Relaxed crystal structures

Ti2Tl2C (P-3m1), relaxed in r2SCAN:
{"group": "P-3m1", "cell": {"a": 3.264, "c": 9.429}, "sites": [["C", "1a", 0, 0, 0], ["Ti", "2d", "1/3", "2/3", 0.1103], ["Tl", "2d", "1/3", "2/3", 0.6371]]}

Ti2Hg5C (P-3m1), relaxed in r2SCAN:
{"group": "P-3m1", "cell": {"a": 3.215, "c": 17.026}, "sites": [["C", "1a", 0, 0, 0], ["Ti", "2d", "1/3", "2/3", 0.0625], ["Hg", "2d", "1/3", "2/3", 0.8037], ["Hg", "2d", "1/3", "2/3", 0.3473], ["Hg", "1b", 0, 0, 0.5]]}

Hf4Ti2C (R-3m), relaxed in r2SCAN:
{"group": "R-3m", "cell": {"a": 3.15, "c": 44.877}, "sites": [["C", "3a", 0, 0, 0], ["Ti", "6c", 0, 0, 0.6915], ["Hf", "6c", 0, 0, 0.0823], ["Hf", "6c", 0, 0, 0.8041]]}

Hf4Ti2C (P-3m1), relaxed in r2SCAN:
{"group": "P-3m1", "cell": {"a": 3.132, "c": 15.091}, "sites": [["C", "1a", 0, 0, 0], ["Ti", "2d", "1/3", "2/3", 0.076], ["Hf", "2d", "1/3", "2/3", 0.7519], ["Hf", "2d", "1/3", "2/3", 0.4134]]}

Hf5Ti2C (P-3m1), relaxed in r2SCAN:
{"group": "P-3m1", "cell": {"a": 3.152, "c": 17.543}, "sites": [["C", "1a", 0, 0, 0], ["Ti", "2d", "1/3", "2/3", 0.0636], ["Hf", "2c", 0, 0, 0.2103], ["Hf", "2d", "1/3", "2/3", 0.3526], ["Hf", "1b", 0, 0, 0.5]]}

ScHf4Ti2C (P-3m1), relaxed in r2SCAN:
{"group": "P-3m1", "cell": {"a": 3.163, "c": 17.615}, "sites": [["C", "1a", 0, 0, 0], ["Ti", "2d", "1/3", "2/3", 0.0633], ["Hf", "2c", 0, 0, 0.209], ["Hf", "2d", "1/3", "2/3", 0.3484], ["Sc", "1b", 0, 0, 0.5]]}

ScHf3Ti2C (R3m), relaxed in r2SCAN:
{"group": "R3m", "cell": {"a": 3.152, "c": 45.305}, "sites": [["C", "3a", 0, 0, 0], ["Ti", "3a", 0, 0, 0.6917], ["Ti", "3a", 0, 0, 0.3089], ["Hf", "3a", 0, 0, 0.0818], ["Sc", "3a", 0, 0, 0.8048], ["Hf", "3a", 0, 0, 0.1977], ["Hf", "3a", 0, 0, 0.9186]]}

ZrTiTlC (P-3m1), relaxed in r2SCAN:
{"group": "P-3m1", "cell": {"a": 3.277, "c": 14.581}, "sites": [["Ti", "2d", "1/3", "2/3", 0.0732], ["Zr", "2d", "1/3", "2/3", 0.4139], ["Tl", "2d", "1/3", "2/3", 0.7624], ["C", "1a", 0, 0, 0], ["C", "1b", 0, 0, 0.5]]}

ZrTiTlC (P-3m1), relaxed in PBEsol:
{"group": "P-3m1", "cell": {"a": 3.246, "c": 14.489}, "sites": [["Ti", "2d", "1/3", "2/3", 0.0733], ["Zr", "2d", "1/3", "2/3", 0.4137], ["Tl", "2d", "1/3", "2/3", 0.7624], ["C", "1a", 0, 0, 0], ["C", "1b", 0, 0, 0.5]]}

Ti2Hg2C (P-3m1), relaxed in PBEsol:
{"group": "P-3m1", "cell": {"a": 3.111, "c": 9.353}, "sites": [["C", "1a", 0, 0, 0], ["Ti", "2d", "1/3", "2/3", 0.1181], ["Hg", "2d", "1/3", "2/3", 0.6359]]}

Ti3TlC (Pm-3m), relaxed in PBEsol:
{"group": "Pm-3m", "cell": {"a": 4.209}, "sites": [["Tl", "1a", 0, 0, 0], ["C", "1b", 0.5, 0.5, 0.5], ["Ti", "3c", 0, 0.5, 0.5]]}

Ti3HgC (Pm-3m), relaxed in PBEsol:
{"group": "Pm-3m", "cell": {"a": 4.179}, "sites": [["Hg", "1a", 0, 0, 0], ["C", "1b", 0.5, 0.5, 0.5], ["Ti", "3c", 0, 0.5, 0.5]]}
